Relaxed structures: Pm-3m ThRh3(110) on Fm-3m Co2FeAl(110)

1 cell of ThRh3(110) on 1 of Co2FeAl(110), with [001] along [1-10]; the film is strained by −2.5% and −2.5% in the plane and +2.6% along its normal. The learned potential PET-MAD placed the film on the substrate, for up to three pairs of terminations. DFT then relaxed up to 6 Å on each side of the interface, with the rest of the substrate held and the rest of the film rigid, and the same atoms of each slab alone.

The interface (6 Al, 12 Co, 6 Fe, 12 Rh and 4 Th atoms), relaxed in r2SCAN+rVV10:
40
Lattice="3.9907 0 0 0 5.6437 0 0 0 35.84" pbc="T T F"
Al 1.995 0 6.869
Co 0 1.411 6.869
Fe 1.995 2.822 6.869
Co 0 4.233 6.869
Fe 0 0 8.865
Co 1.995 1.411 8.865
Al 0 2.822 8.865
Co 1.995 4.233 8.865
Al 1.995 0 10.86
Co 0 1.411 10.86
Fe 1.995 2.822 10.86
Co 0 4.233 10.86
Fe 0 0 12.841
Al 0 2.822 12.843
Co 1.995 1.41 12.868
Co 1.996 4.234 12.868
Co 0 1.397 14.824
Co 0 4.246 14.824
Al 1.996 0 14.892
Fe 1.996 2.822 14.89
Al 0 2.822 16.727
Fe 0 0 16.788
Co 1.996 1.393 16.932
Co 1.996 4.25 16.932
Rh 0.002 1.487 18.793
Rh 0.002 4.157 18.793
Rh 1.997 2.821 20.044
Th 1.998 0 20.061
Rh 0.002 1.398 21.599
Rh 0.002 4.244 21.599
Th 1.998 2.821 23.053
Rh 1.998 5.643 23.086
Rh 0.003 1.408 24.533
Rh 0.002 4.233 24.533
Th 1.997 0.003 26.026
Rh 1.997 2.824 26.045
Rh 0.004 1.433 27.55
Rh 0.003 4.207 27.545
Th 2 2.826 28.945
Rh 1.999 5.64 28.875

The strained slab of Pm-3m ThRh3(110) alone (12 Rh and 4 Th atoms), relaxed in r2SCAN+rVV10:
16
Lattice="3.9907 0 0 0 5.6437 0 0 0 23.04" pbc="T T F"
Rh 0.006 1.494 6.461
Rh 0.006 4.144 6.461
Th 2.001 5.642 7.565
Rh 2.001 2.82 7.751
Rh 0.006 1.383 9.185
Rh 0.006 4.257 9.185
Rh 2.001 5.641 10.633
Th 2.001 2.82 10.66
Rh 0.006 1.407 12.116
Rh 0.006 4.232 12.116
Th 2 0.001 13.608
Rh 2 2.823 13.628
Rh 0.007 1.432 15.133
Rh 0.006 4.206 15.128
Th 2.003 2.824 16.528
Rh 2.002 5.639 16.458

The interface (6 Al, 12 Co, 6 Fe, 12 Rh and 4 Th atoms), relaxed in r2SCAN+rVV10:
40
Lattice="3.9907 0 0 0 5.6437 0 0 0 36" pbc="T T F"
Al 1.995 0 6.566
Co 0 1.411 6.566
Fe 1.995 2.822 6.566
Co 0 4.233 6.566
Fe 0 0 8.561
Co 1.995 1.411 8.561
Al 0 2.822 8.561
Co 1.995 4.233 8.561
Al 1.995 0 10.556
Co 0 1.411 10.556
Fe 1.995 2.822 10.556
Co 0 4.233 10.556
Al 0 2.818 12.544
Co 1.995 1.414 12.555
Co 1.995 4.232 12.556
Fe 0 5.643 12.553
Al 1.995 0.026 14.536
Co 0 4.226 14.528
Co 0 1.424 14.563
Fe 1.995 2.806 14.57
Co 1.995 4.265 16.452
Fe 0 5.612 16.496
Co 1.995 1.383 16.629
Al 0 2.888 16.581
Rh 0 1.303 18.473
Th 1.997 4.636 19.273
Rh 1.995 1.863 19.753
Rh 0 0.421 21.032
Rh 0 3.329 20.972
Rh 1.996 4.737 22.392
Th 1.996 1.919 22.56
Rh 0 0.526 23.988
Rh 0 3.352 23.989
Th 1.997 4.769 25.447
Rh 1.994 1.94 25.485
Rh 0 3.298 26.853
Rh 3.989 0.563 26.955
Rh 1.997 4.721 28.29
Th 1.998 1.763 28.617
Rh 0.004 3.5 29.475

The strained slab of Pm-3m ThRh3(110) alone (12 Rh and 4 Th atoms), relaxed in r2SCAN+rVV10:
16
Lattice="3.9907 0 0 0 5.6437 0 0 0 24" pbc="T T F"
Rh 3.989 0.632 6.503
Th 1.994 4.45 7.357
Rh 1.994 1.752 7.68
Rh 3.989 3.219 8.995
Rh 3.989 0.326 9.092
Rh 1.994 4.637 10.448
Th 1.993 1.831 10.555
Rh 3.989 0.448 12.004
Rh 3.989 3.274 12.005
Rh 1.992 1.862 13.501
Th 1.995 4.691 13.463
Rh 3.988 3.22 14.869
Rh 3.987 0.485 14.971
Rh 1.995 4.644 16.305
Th 1.996 1.686 16.633
Rh 0.002 3.423 17.491
